Relaxed surfaces of MnPd12Bi3 (P4/mmm)

Miller indices refer to the conventional cell with roughly a = 4.1 Å, c = 16.3 Å. A slab's termination, or an adsorbate's site, needn't be the most stable one. Unless it was free, the lattice is the bulk crystal's, which may come from another functional.

A (114) slab with CO2H added as an adsorbate (12 Bi, 1 C, 1 H, 4 Mn, 2 O and 48 Pd atoms, net moment 19.4 μB), relaxed in RPBE with the first 32 atoms held:
68
Lattice="5.8436 0 0 0 20.1896 0 0 0 21.854" pbc="T T F"
Bi 0 3.247 6.026
Bi 2.922 8.427 5.999
Pd 2.922 3.331 6.143
Pd 1.471 5.846 6.114
Pd 4.372 5.846 6.114
Pd 0 8.433 6.092
Pd 1.445 10.958 6.124
Pd 4.398 10.958 6.124
Pd 2.922 13.533 6.124
Bi 0 13.585 6.088
Pd 1.472 0.675 6.158
Pd 4.372 0.675 6.158
Pd 1.485 16.096 6.268
Pd 4.359 16.096 6.268
Pd 0 18.461 6.279
Mn 2.922 18.456 6.338
Bi 2.922 1.535 8.411
Bi 0 6.718 8.402
Pd 0 11.806 8.442
Bi 2.922 11.886 8.443
Pd 0 1.68 8.485
Pd 1.462 4.173 8.481
Pd 4.382 4.173 8.481
Pd 2.922 6.732 8.465
Pd 1.473 9.253 8.46
Pd 4.371 9.253 8.46
Pd 1.446 14.38 8.513
Pd 4.397 14.38 8.513
Mn 0 16.797 8.504
Pd 1.457 19.221 8.519
Pd 4.386 19.221 8.519
Pd 2.922 16.796 8.563
Pd 2.933 10.071 10.845
Mn 2.919 15.132 10.843
Pd 5.828 15.127 10.804
Pd 1.449 17.553 10.82
Pd 1.444 2.485 10.894
Pd 4.391 2.487 10.892
Pd 0.001 5.009 10.875
Bi 2.923 5.013 10.948
Pd 1.472 7.568 10.873
Pd 4.389 7.566 10.872
Bi 0.009 10.201 10.933
Pd 1.478 12.727 10.869
Pd 4.387 12.711 10.857
Pd 4.347 17.528 10.862
Bi 5.834 20.045 10.898
Pd 2.915 20.121 10.906
Mn 0.109 13.438 13.099
Pd 1.437 15.877 13.051
Pd 1.468 0.773 13.227
Pd 4.361 0.779 13.226
Pd 1.454 5.873 13.232
Pd 4.399 5.875 13.233
Pd 0.019 8.378 13.205
Pd 1.488 11.013 13.175
Pd 4.41 11.006 13.179
Pd 2.936 13.487 13.155
Pd 4.36 15.833 13.165
Pd 5.815 18.405 13.213
Pd 2.919 3.292 13.259
Bi 2.943 8.457 13.319
Bi 2.901 18.363 13.276
Bi 5.842 3.302 13.352
C 4.095 14.341 14.731
O 5.207 13.762 14.985
H 2.557 15.095 15.534
O 3.402 14.714 15.848

A (114) slab with CO2H added as an adsorbate (12 Bi, 1 C, 1 H, 4 Mn, 2 O and 48 Pd atoms, net moment 19.6 μB), relaxed in RPBE with the first 32 atoms held:
68
Lattice="5.8436 0 0 0 20.1896 0 0 0 21.854" pbc="T T F"
Bi 0 3.247 6.026
Bi 2.922 8.427 5.999
Pd 2.922 3.331 6.143
Pd 1.471 5.846 6.114
Pd 4.372 5.846 6.114
Pd 0 8.433 6.092
Pd 1.445 10.958 6.124
Pd 4.398 10.958 6.124
Pd 2.922 13.533 6.124
Bi 0 13.585 6.088
Pd 1.472 0.675 6.158
Pd 4.372 0.675 6.158
Pd 1.485 16.096 6.268
Pd 4.359 16.096 6.268
Pd 0 18.461 6.279
Mn 2.922 18.456 6.338
Bi 2.922 1.535 8.411
Bi 0 6.718 8.402
Pd 0 11.806 8.442
Bi 2.922 11.886 8.443
Pd 0 1.68 8.485
Pd 1.462 4.173 8.481
Pd 4.382 4.173 8.481
Pd 2.922 6.732 8.465
Pd 1.473 9.253 8.46
Pd 4.371 9.253 8.46
Pd 1.446 14.38 8.513
Pd 4.397 14.38 8.513
Mn 0 16.797 8.504
Pd 1.457 19.221 8.519
Pd 4.386 19.221 8.519
Pd 2.922 16.796 8.563
Pd 2.928 10.081 10.831
Pd 0.009 15.134 10.793
Mn 2.92 15.144 10.831
Pd 4.372 17.549 10.834
Pd 1.472 17.554 10.831
Pd 1.45 2.487 10.894
Pd 4.398 2.489 10.894
Pd 0.003 5.012 10.873
Bi 2.924 5.017 10.949
Pd 1.465 7.573 10.869
Pd 4.381 7.57 10.869
Bi 5.84 10.219 10.937
Pd 1.469 12.725 10.863
Pd 4.365 12.767 10.918
Bi 0.002 20.048 10.902
Pd 2.926 20.124 10.908
Pd 4.397 15.822 13.05
Pd 1.485 15.869 13.055
Pd 1.482 0.768 13.228
Pd 4.372 0.772 13.229
Pd 1.454 5.871 13.231
Pd 4.4 5.87 13.232
Pd 0.003 8.371 13.2
Pd 1.467 10.977 13.178
Pd 4.396 11.01 13.192
Pd 2.906 13.434 13.223
Mn 5.828 13.459 13.151
Pd 0.001 18.397 13.211
Pd 2.926 3.289 13.26
Bi 2.929 8.457 13.307
Bi 2.934 18.341 13.272
Bi 0.004 3.297 13.353
C 1.985 13.663 14.998
O 0.735 13.576 15.145
H 3.636 13.863 15.898
O 2.69 13.826 16.142

A (114) slab with CO2H added as an adsorbate (12 Bi, 1 C, 1 H, 4 Mn, 2 O and 48 Pd atoms, net moment 19.6 μB), relaxed in RPBE with the first 32 atoms held:
68
Lattice="5.8436 0 0 0 20.1896 0 0 0 21.854" pbc="T T F"
Bi 0 3.247 6.026
Bi 2.922 8.427 5.999
Pd 2.922 3.331 6.143
Pd 1.471 5.846 6.114
Pd 4.372 5.846 6.114
Pd 0 8.433 6.092
Pd 1.445 10.958 6.124
Pd 4.398 10.958 6.124
Pd 2.922 13.533 6.124
Bi 0 13.585 6.088
Pd 1.472 0.675 6.158
Pd 4.372 0.675 6.158
Pd 1.485 16.096 6.268
Pd 4.359 16.096 6.268
Pd 0 18.461 6.279
Mn 2.922 18.456 6.338
Bi 2.922 1.535 8.411
Bi 0 6.718 8.402
Pd 0 11.806 8.442
Bi 2.922 11.886 8.443
Pd 0 1.68 8.485
Pd 1.462 4.173 8.481
Pd 4.382 4.173 8.481
Pd 2.922 6.732 8.465
Pd 1.473 9.253 8.46
Pd 4.371 9.253 8.46
Pd 1.446 14.38 8.513
Pd 4.397 14.38 8.513
Mn 0 16.797 8.504
Pd 1.457 19.221 8.519
Pd 4.386 19.221 8.519
Pd 2.922 16.796 8.563
Pd 2.918 10.062 10.841
Pd 1.456 12.703 10.844
Pd 4.4 12.715 10.846
Pd 0.025 15.125 10.805
Pd 4.391 17.551 10.814
Pd 1.45 2.493 10.889
Pd 4.397 2.492 10.889
Pd 0 5.012 10.878
Bi 2.922 5.02 10.95
Pd 1.46 7.564 10.87
Pd 4.379 7.565 10.87
Bi 0 10.199 10.929
Mn 2.911 15.127 10.853
Pd 1.501 17.517 10.873
Bi 0.011 20.041 10.898
Pd 2.929 20.129 10.903
Pd 2.939 13.473 13.037
Pd 4.369 15.883 13.031
Mn 5.819 13.474 13.147
Pd 1.413 15.885 13.15
Pd 1.476 0.795 13.223
Pd 4.366 0.806 13.223
Pd 1.446 5.887 13.236
Pd 4.392 5.886 13.235
Pd 5.84 8.389 13.203
Pd 1.456 11.024 13.171
Pd 4.375 11.014 13.165
Pd 5.822 18.447 13.212
Pd 2.918 3.31 13.258
Bi 2.916 8.473 13.32
Bi 2.919 18.388 13.256
Bi 5.842 3.322 13.355
O 0.11 13.627 15.165
O 1.39 15.51 15.373
C 0.741 14.53 15.822
H 0.701 14.422 16.926

A (114) slab (12 Bi, 4 Mn and 48 Pd atoms, net moment 19.8 μB), relaxed in RPBE with the first 32 atoms held:
64
Lattice="5.8436 0 0 0 20.1896 0 0 0 21.854" pbc="T T F"
Bi 0 3.247 6.026
Bi 2.922 8.427 5.999
Pd 2.922 3.331 6.143
Pd 1.471 5.846 6.114
Pd 4.372 5.846 6.114
Pd 0 8.433 6.092
Pd 1.445 10.958 6.124
Pd 4.398 10.958 6.124
Pd 2.922 13.533 6.124
Bi 0 13.585 6.088
Pd 1.472 0.675 6.158
Pd 4.372 0.675 6.158
Pd 1.485 16.096 6.268
Pd 4.359 16.096 6.268
Pd 0 18.461 6.279
Mn 2.922 18.456 6.338
Bi 2.922 1.535 8.411
Bi 0 6.718 8.402
Pd 0 11.806 8.442
Bi 2.922 11.886 8.443
Pd 0 1.68 8.485
Pd 1.462 4.173 8.481
Pd 4.382 4.173 8.481
Pd 2.922 6.732 8.465
Pd 1.473 9.253 8.46
Pd 4.371 9.253 8.46
Pd 1.446 14.38 8.513
Pd 4.397 14.38 8.513
Mn 0 16.797 8.504
Pd 1.457 19.221 8.519
Pd 4.386 19.221 8.519
Pd 2.922 16.796 8.563
Pd 1.463 12.701 10.836
Pd 4.377 12.704 10.835
Pd 0.004 15.126 10.794
Pd 1.485 17.544 10.846
Pd 4.378 17.542 10.834
Pd 1.45 2.486 10.892
Pd 4.394 2.486 10.892
Pd 0 5.009 10.879
Pd 1.459 7.565 10.872
Pd 4.381 7.565 10.873
Pd 2.92 10.058 10.861
Bi 5.842 10.192 10.949
Mn 2.918 15.126 10.854
Bi 0.001 20.04 10.912
Pd 2.926 20.12 10.912
Bi 2.922 5.02 10.953
Mn 5.834 13.47 13.013
Pd 2.918 13.47 13.077
Pd 1.424 15.83 13.091
Pd 4.395 15.837 13.085
Pd 1.478 0.778 13.227
Pd 4.367 0.783 13.228
Pd 1.448 5.887 13.236
Pd 4.393 5.886 13.236
Pd 5.841 8.398 13.21
Pd 1.446 11.062 13.199
Pd 4.389 11.061 13.198
Pd 5.837 18.402 13.229
Pd 2.919 3.302 13.259
Bi 5.842 3.308 13.344
Bi 2.918 8.486 13.323
Bi 2.917 18.342 13.262
